Relaxed crystal structures

Rb2UO2Cl4·2H2O (P-1), relaxed in r2SCAN+rVV10:
{"group": "P-1", "cell": {"a": 6.677, "b": 6.717, "c": 7.425, "alpha": 92.91, "beta": 100.21, "gamma": 118.29}, "sites": [["Rb", "2i", 0.4292, 0.7628, 0.258], ["U", "1a", 0, 0, 0], ["O", "2i", 0.2469, 0.9713, 0.9778], ["O", "2i", 0.2375, 0.7637, 0.5709], ["H", "2i", 0.087, 0.7545, 0.5653], ["H", "2i", 0.2426, 0.6625, 0.6576], ["Cl", "2i", 0.1755, 0.3901, 0.8601], ["Cl", "2i", 0.2228, 0.2227, 0.3439]]}

UO2Cl2·H2O (P21/m), no spin, relaxed in r2SCAN+rVV10:
{"group": "P2_1/m", "cell": {"a": 5.675, "b": 8.615, "c": 5.507, "beta": 96.51}, "sites": [["U", "2e", 0.0961, 0.25, 0.0802], ["O", "2e", 0.2848, 0.25, 0.8453], ["O", "2e", 0.911, 0.25, 0.3186], ["O", "2e", 0.4289, 0.25, 0.3842], ["H", "2e", 0.5986, 0.25, 0.3687], ["H", "2e", 0.4082, 0.25, 0.5579], ["Cl", "4f", 0.2224, 0.9427, 0.1882]]}

UO2(ClO4)2 (P-1), relaxed in r2SCAN+rVV10:
{"group": "P-1", "cell": {"a": 6.961, "b": 11.314, "c": 5.381, "alpha": 66.35, "beta": 108.06, "gamma": 106.46}, "sites": [["U", "2i", 0.8346, 0.731, -0.0573], ["O", "2i", 0.8687, 0.6451, 0.3018], ["O", "2i", 0.7931, 0.8081, 0.5837], ["O", "2i", 0.679, 0.5245, -0.1508], ["O", "2i", 0.1101, 0.636, -0.0823], ["O", "2i", 0.4559, 0.6914, -0.1053], ["O", "2i", 0.1578, 0.8757, 0.0028], ["O", "2i", 0.7568, 0.9131, -0.0257], ["Cl", "2i", 0.3155, 0.6134, 0.0794], ["O", "2i", 0.3697, 0.6455, 0.3232], ["Cl", "2i", 0.264, 0.9484, 0.1993], ["O", "2i", 0.4739, 0.9389, 0.2848], ["O", "2i", 0.1621, 0.9036, 0.4199]]}

UOCl4 (I4/m), relaxed in r2SCAN:
{"group": "I4/m", "cell": {"a": 9.194, "c": 4.087}, "sites": [["U", "2a", 0, 0, 0], ["O", "2b", 0, 0, 0.5], ["Cl", "8h", 0.0684, 0.2603, 0]]}

U3(BO3)2Cl12 (R-3), relaxed in r2SCAN+rVV10:
{"group": "R-3", "cell": {"a": 11.186, "c": 16.539}, "sites": [["U", "9e", 0.5, 0, 0], ["B", "6c", 0, 0, 0.3786], ["O", "18f", 0.6216, 0.1946, 0.9542], ["Cl", "18f", 0.5851, 0.0911, 0.1373], ["Cl", "18f", 0.3207, 0.0648, 0.0173]]}

MgUO2Cl4 (C2/m), relaxed in r2SCAN+rVV10:
{"group": "C2/m", "cell": {"a": 5.433, "b": 11.825, "c": 5.425, "beta": 91.05}, "sites": [["Mg", "2a", 0, 0, 0], ["U", "2d", 0, 0.5, 0.5], ["O", "4i", 0.2695, 0, 0.7362], ["Cl", "8j", 0.2346, 0.1465, 0.2401]]}

CaU2O2Cl10 (P-1), relaxed in r2SCAN+rVV10:
{"group": "P-1", "cell": {"a": 6.156, "b": 6.209, "c": 11.773, "alpha": 98.38, "beta": 99.33, "gamma": 63.11}, "sites": [["Ca", "1a", 0, 0, 0], ["U", "2i", 0.7664, 0.7912, 0.2478], ["O", "2i", 0.9488, 0.8092, 0.1443], ["Cl", "2i", 0.3715, 0.089, 0.1286], ["Cl", "2i", 0.7148, 0.4374, 0.115], ["Cl", "2i", 0.4957, 0.7856, 0.3761], ["Cl", "2i", 0.1235, 0.4983, 0.3642], ["Cl", "2i", 0.8022, 0.1338, 0.373]]}

CuUO2Cl4 (P-1), relaxed in r2SCAN:
{"group": "P-1", "cell": {"a": 5.32, "b": 5.309, "c": 6.826, "alpha": 109.43, "beta": 92.81, "gamma": 88.75}, "sites": [["U", "1a", 0, 0, 0], ["Cu", "1e", 0.5, 0.5, 0], ["O", "2i", 0.2407, 0.2412, 0.0003], ["Cl", "2i", 0.7272, 0.3961, 0.2576], ["Cl", "2i", 0.7532, 0.1042, 0.7026]]}

U2ZrO4Cl8 (P-1), relaxed in r2SCAN:
{"group": "P-1", "cell": {"a": 7.979, "b": 8.024, "c": 6.836, "alpha": 108.01, "beta": 108.91, "gamma": 90.64}, "sites": [["Zr", "1a", 0, 0, 0], ["U", "1d", 0.5, 0, 0], ["U", "1c", 0, 0.5, 0], ["O", "2i", 0.2537, -0.0016, 0.0004], ["O", "2i", 0.217, 0.5049, -0.0031], ["Cl", "2i", 0.0832, 0.3041, 0.2836], ["Cl", "2i", 0.9266, 0.1546, 0.7196], ["Cl", "2i", 0.5881, 0.2925, 0.3069], ["Cl", "2i", 0.4233, 0.1602, 0.7261]]}

Ca2U3O4Cl14 (P-1), relaxed in r2SCAN+rVV10:
{"group": "P-1", "cell": {"a": 6.172, "b": 6.23, "c": 17.457, "alpha": 82.53, "beta": 83.04, "gamma": 64.43}, "sites": [["U", "1a", 0, 0, 0], ["Ca", "2i", 0.6899, 0.6835, 0.1682], ["U", "2i", 0.3633, 0.3798, 0.3317], ["O", "2i", 0.5838, 0.4381, 0.2626], ["O", "2i", 0.8011, 0.9266, 0.0717], ["Cl", "2i", 0.0223, 0.7156, 0.2522], ["Cl", "2i", 0.362, 0.077, 0.2415], ["Cl", "2i", 0.047, 0.3229, 0.4177], ["Cl", "2i", 0.6724, 0.0499, 0.408], ["Cl", "2i", 0.3538, 0.6761, 0.4157], ["Cl", "2i", 0.3705, 0.6811, 0.074], ["Cl", "2i", 0.008, 0.311, 0.088]]}

LiScU2O4Cl8 (P-1), relaxed in r2SCAN+rVV10:
{"group": "P-1", "cell": {"a": 7.837, "b": 7.731, "c": 6.49, "alpha": 107.53, "beta": 108, "gamma": 89.98}, "sites": [["Sc", "1a", 0, 0, 0], ["Li", "1e", 0.5, 0.5, 0], ["U", "1d", 0.5, 0, 0], ["U", "1c", 0, 0.5, 0], ["O", "2i", 0.2621, 0.0021, 0.0002], ["O", "2i", 0.2257, 0.4983, -0.0005], ["Cl", "2i", 0.0736, 0.3076, 0.2969], ["Cl", "2i", 0.9239, 0.1583, 0.7055], ["Cl", "2i", 0.5795, 0.3218, 0.2994], ["Cl", "2i", 0.4269, 0.1774, 0.7089]]}

LiScU2O4Cl8 (C2/m), relaxed in r2SCAN+rVV10:
{"group": "C2/m", "cell": {"a": 5.479, "b": 11.821, "c": 10.913, "beta": 90.72}, "sites": [["Li", "2a", 0, 0, 0], ["Sc", "2c", 0, 0, 0.5], ["U", "4i", 0.4936, 0, 0.2411], ["O", "4i", 0.2692, 0, 0.3662], ["O", "4i", 0.273, 0, 0.8707], ["Cl", "8j", 0.2312, 0.1453, 0.6186], ["Cl", "8j", 0.2429, 0.1492, 0.1252]]}

LiScU2O4Cl8 (C2), relaxed in r2SCAN+rVV10:
{"group": "C2", "cell": {"a": 5.496, "b": 12.341, "c": 10.944, "beta": 91.08}, "sites": [["Li", "2a", 0, 0.25, 0], ["Sc", "2b", 0, 0.0007, 0.5], ["U", "4c", 0.4917, 0.0006, 0.2432], ["O", "4c", 0.2643, 0.0003, 0.365], ["O", "4c", 0.2822, -0.0006, 0.8676], ["Cl", "4c", 0.2343, 0.1404, 0.6162], ["Cl", "4c", 0.2352, 0.861, 0.6157], ["Cl", "4c", 0.2618, 0.1574, 0.1364], ["Cl", "4c", 0.2506, 0.8478, 0.1333]]}
